Relaxed structures from a DFT study of C on O's site next to interstitial K in SiO2 (P3221)

They can include metastable forms, forms that only their symmetry keeps from distorting, and reference structures, such as a clean host or a free molecule. Many lattices were held, and may come from another functional. Learned potentials proposed many of the starting structures, and made any amorphous part.

A supercell with the defect (1 C, 1 K, 47 O and 24 Si atoms, charge -1), relaxed in r2SCAN:
73
Lattice="0 -8.5203 -5.416 0 8.5203 -5.416 9.8384 0 -5.416" pbc="T T T"
O 8.146 0.605 -13.858
O 6.308 -1.196 -13.302
Si 7.25 -0.033 -12.691
Si 9.659 -4.288 -12.613
O 9.675 2.898 -12.184
O 8.723 -3.107 -12.026
O 6.338 1.143 -12.044
O 8.976 5.468 -11.889
O 5.68 3.612 -11.657
O 8.16 -0.627 -11.486
O 3.118 -0.598 -11.383
Si 6.147 2.261 -10.884
Si 3.747 -1.962 -10.806
Si 8.662 -2.016 -10.843
Si 8.745 6.596 -10.715
O 7.623 -6.24 -10.415
O 5.232 -1.643 -10.24
O 7.526 2.61 -10.16
O 2.599 2.499 -10.082
Si 8.502 -7.608 -10.024
O 0.184 1.499 -9.852
O 5.069 1.783 -9.803
O 7.627 -2.552 -9.702
O 2.878 -2.497 -9.556
O 7.763 5.86 -9.602
Si 6.183 -2.18 -9.057
Si 8.613 2.061 -9.087
Si 3.687 1.995 -9.005
Si 6.293 6.173 -9.033
Si 1.404 -2.33 -8.901
O 5.583 -3.565 -8.45
O 8.077 0.657 -8.498
O 3.289 0.573 -8.373
O 5.712 4.819 -8.371
O 0.885 -3.717 -8.264
K 7.721 -5.069 -8.176
O 3.767 -5.412 -7.986
O 6.34 -1.147 -7.854
O 3.798 3.134 -7.858
O 8.701 3.131 -7.865
O 1.497 -1.246 -7.705
Si 4.646 -4.258 -7.314
Si 2.385 -0.012 -7.156
Si 7.218 0.081 -7.212
Si 4.726 4.288 -7.214
O 6.084 1.244 -6.863
Si 0.343 4.425 -6.807
O 1.457 -7.25 -6.735
O 3.742 -3.162 -6.572
O 1.442 1.118 -6.593
O 3.85 5.504 -6.614
O 3.386 -0.607 -6.022
O 5.617 3.69 -6.003
O 0.641 -4.899 -5.946
C 8.154 -0.346 -5.782
O 1.493 4.136 -5.709
Si 6.104 2.21 -5.574
Si 1.17 2.423 -5.607
Si 1.22 -6.314 -5.436
Si 3.797 -2.03 -5.405
O 5.281 -1.916 -4.802
O 2.671 2.244 -4.82
O 0.267 -1.833 -4.739
O 0.369 6.742 -4.575
O 0.208 1.935 -4.356
O 5.204 1.733 -4.317
O 2.768 -2.487 -4.247
Si 3.711 1.919 -3.695
Si 1.314 -2.266 -3.589
O 0.856 -3.64 -2.875
O 3.405 0.531 -2.912
O 1.38 -1.102 -2.473
Si 2.335 0.021 -1.823

A supercell with the defect (1 C, 1 K, 47 O and 24 Si atoms, charge -1), relaxed in HSE06:
73
Lattice="0 -8.5203 -5.416 0 8.5203 -5.416 9.8384 0 -5.416" pbc="T T T"
O 8.15 0.604 -13.856
O 6.32 -1.194 -13.306
Si 7.26 -0.037 -12.691
Si 9.666 -4.289 -12.611
O 9.683 2.903 -12.191
O 8.729 -3.118 -12.019
O 6.349 1.128 -12.034
O 8.986 5.468 -11.884
O 5.692 3.596 -11.675
O 8.172 -0.638 -11.497
O 3.116 -0.616 -11.394
Si 6.146 2.252 -10.889
Si 3.745 -1.969 -10.801
Si 8.662 -2.022 -10.845
Si 8.74 6.589 -10.712
O 7.613 -6.255 -10.407
O 5.219 -1.639 -10.225
O 2.583 2.502 -10.068
O 7.511 2.601 -10.147
Si 8.498 -7.616 -10.02
O 0.175 1.496 -9.858
O 5.051 1.788 -9.823
O 7.617 -2.551 -9.716
O 2.866 -2.494 -9.56
O 7.746 5.853 -9.617
Si 6.184 -2.175 -9.058
Si 8.61 2.063 -9.086
Si 3.684 2.002 -9.008
Si 6.288 6.18 -9.036
Si 1.4 -2.323 -8.895
O 8.089 0.664 -8.482
O 5.595 -3.557 -8.444
O 3.292 0.586 -8.367
O 5.708 4.833 -8.368
K 7.743 -5.051 -8.193
O 0.896 -3.705 -8.244
O 3.777 -5.398 -8
O 6.359 -1.147 -7.86
O 3.81 3.139 -7.866
O 8.711 3.141 -7.878
O 1.498 -1.231 -7.714
Si 4.659 -4.258 -7.316
Si 2.386 -0.005 -7.159
Si 7.227 0.079 -7.209
Si 4.736 4.285 -7.214
O 6.09 1.231 -6.861
Si 0.351 4.427 -6.802
O 1.467 -7.257 -6.722
O 3.761 -3.169 -6.563
O 1.448 1.124 -6.592
O 3.861 5.488 -6.595
O 0.639 -4.912 -5.95
O 3.381 -0.616 -6.033
O 5.632 3.677 -6.018
C 8.154 -0.353 -5.777
O 1.49 4.127 -5.702
Si 6.102 2.198 -5.578
Si 1.163 2.422 -5.607
Si 1.216 -6.321 -5.432
Si 3.795 -2.031 -5.408
O 5.268 -1.904 -4.792
O 2.648 2.236 -4.8
O 0.256 -1.842 -4.729
O 0.353 6.734 -4.559
O 0.192 1.931 -4.37
O 2.759 -2.487 -4.261
O 5.185 1.732 -4.337
Si 3.707 1.925 -3.695
Si 1.315 -2.26 -3.59
O 0.871 -3.625 -2.858
O 3.418 0.547 -2.894
O 1.389 -1.083 -2.495
Si 2.343 0.023 -1.824

A supercell with the defect (1 C, 1 K, 47 O and 24 Si atoms, charge -1), relaxed in PBEsol:
73
Lattice="0 -8.5203 -5.416 0 8.5203 -5.416 9.8384 0 -5.416" pbc="T T T"
O 8.151 0.622 -13.843
O 6.304 -1.208 -13.296
Si 7.242 -0.032 -12.686
Si 9.645 -4.288 -12.617
O 9.665 2.9 -12.174
O 6.305 1.14 -12.051
O 8.705 -3.091 -12.047
O 8.968 5.487 -11.917
O 5.674 3.622 -11.649
O 8.157 -0.605 -11.465
O 3.11 -0.576 -11.362
Si 6.143 2.26 -10.881
Si 3.752 -1.954 -10.806
Si 8.668 -2.009 -10.842
Si 8.752 6.602 -10.719
O 7.639 -6.21 -10.411
O 5.251 -1.63 -10.257
O 7.541 2.617 -10.179
O 2.616 2.519 -10.102
Si 8.505 -7.596 -10.017
O 0.199 1.5 -9.832
O 5.084 1.772 -9.776
O 7.647 -2.56 -9.684
O 7.79 5.84 -9.594
O 2.902 -2.512 -9.543
Si 6.187 -2.182 -9.057
Si 8.613 2.054 -9.086
Si 3.681 1.993 -9.001
Si 6.306 6.164 -9.04
Si 1.41 -2.345 -8.906
O 5.584 -3.583 -8.467
O 8.07 0.636 -8.514
O 3.27 0.558 -8.388
O 5.711 4.799 -8.392
O 0.876 -3.745 -8.289
K 7.719 -5.066 -8.161
O 3.741 -5.419 -7.982
O 6.32 -1.157 -7.834
O 3.776 3.128 -7.839
O 8.671 3.118 -7.847
O 1.487 -1.275 -7.686
Si 4.635 -4.26 -7.319
Si 2.371 -0.021 -7.154
Si 7.207 0.085 -7.21
Si 4.721 4.291 -7.217
O 6.074 1.261 -6.873
O 1.439 -7.234 -6.754
Si 0.345 4.433 -6.808
O 3.722 -3.154 -6.585
O 1.406 1.104 -6.598
O 3.839 5.524 -6.636
O 3.393 -0.589 -6.013
O 5.614 3.712 -5.987
O 0.632 -4.877 -5.933
C 8.143 -0.337 -5.772
O 1.501 4.148 -5.699
Si 6.11 2.222 -5.569
Si 1.166 2.425 -5.609
Si 1.219 -6.304 -5.438
Si 3.807 -2.024 -5.408
O 2.69 2.237 -4.856
O 5.309 -1.913 -4.829
O 0.29 -1.825 -4.758
O 0.393 6.756 -4.597
O 5.223 1.728 -4.299
O 0.228 1.932 -4.332
O 2.796 -2.489 -4.226
Si 3.711 1.911 -3.702
Si 1.323 -2.271 -3.589
O 0.862 -3.661 -2.892
O 3.403 0.511 -2.923
O 1.358 -1.11 -2.456
Si 2.325 0.023 -1.821

A supercell with the defect (1 C, 1 K, 47 O and 24 Si atoms, charge -1), relaxed in RPBE:
73
Lattice="0 -8.5203 -5.416 0 8.5203 -5.416 9.8384 0 -5.416" pbc="T T T"
O 8.166 0.614 -13.839
O 6.291 -1.21 -13.298
Si 7.232 -0.028 -12.689
Si 9.632 -4.284 -12.616
O 9.66 2.89 -12.177
O 8.685 -3.079 -12.055
O 6.279 1.148 -12.068
O 8.958 5.485 -11.934
O 5.664 3.639 -11.625
O 8.144 -0.585 -11.451
O 3.103 -0.554 -11.356
Si 6.141 2.261 -10.878
Si 8.661 -1.998 -10.84
Si 3.757 -1.936 -10.806
Si 8.758 6.601 -10.726
O 7.664 -6.2 -10.423
O 5.259 -1.596 -10.257
O 7.555 2.61 -10.19
O 2.643 2.548 -10.128
Si 8.527 -7.595 -10.016
O 0.23 1.497 -9.819
O 5.1 1.757 -9.756
O 7.647 -2.562 -9.672
O 7.801 5.83 -9.593
O 2.914 -2.511 -9.537
Si 8.619 2.045 -9.082
Si 6.179 -2.177 -9.05
Si 3.682 1.997 -9.003
Si 6.31 6.155 -9.045
Si 1.411 -2.352 -8.91
O 5.552 -3.58 -8.473
O 8.081 0.615 -8.52
O 3.242 0.559 -8.403
O 5.719 4.779 -8.401
O 0.87 -3.76 -8.3
K 7.714 -5.04 -8.175
O 3.728 -5.439 -7.965
O 6.308 -1.167 -7.808
O 3.763 3.129 -7.828
O 8.653 3.113 -7.837
O 1.468 -1.289 -7.676
Si 4.616 -4.264 -7.309
Si 2.359 -0.029 -7.155
Si 7.211 0.081 -7.205
Si 4.723 4.293 -7.213
O 6.071 1.263 -6.874
O 1.43 -7.212 -6.774
Si 0.342 4.426 -6.818
O 3.684 -3.167 -6.575
O 1.38 1.078 -6.579
O 3.849 5.543 -6.644
O 3.406 -0.584 -6.022
O 5.621 3.722 -5.974
O 0.623 -4.855 -5.918
C 8.157 -0.333 -5.772
O 1.504 4.153 -5.709
Si 6.124 2.224 -5.565
Si 1.171 2.42 -5.606
Si 1.23 -6.287 -5.442
Si 3.805 -2.024 -5.405
O 2.722 2.246 -4.88
O 5.321 -1.918 -4.846
O 0.294 -1.806 -4.77
O 0.408 6.761 -4.613
O 5.248 1.719 -4.282
O 0.25 1.93 -4.308
O 2.803 -2.476 -4.204
Si 3.721 1.9 -3.705
Si 1.314 -2.267 -3.589
O 0.851 -3.677 -2.916
O 3.392 0.486 -2.946
O 1.326 -1.112 -2.439
Si 2.31 0.028 -1.826
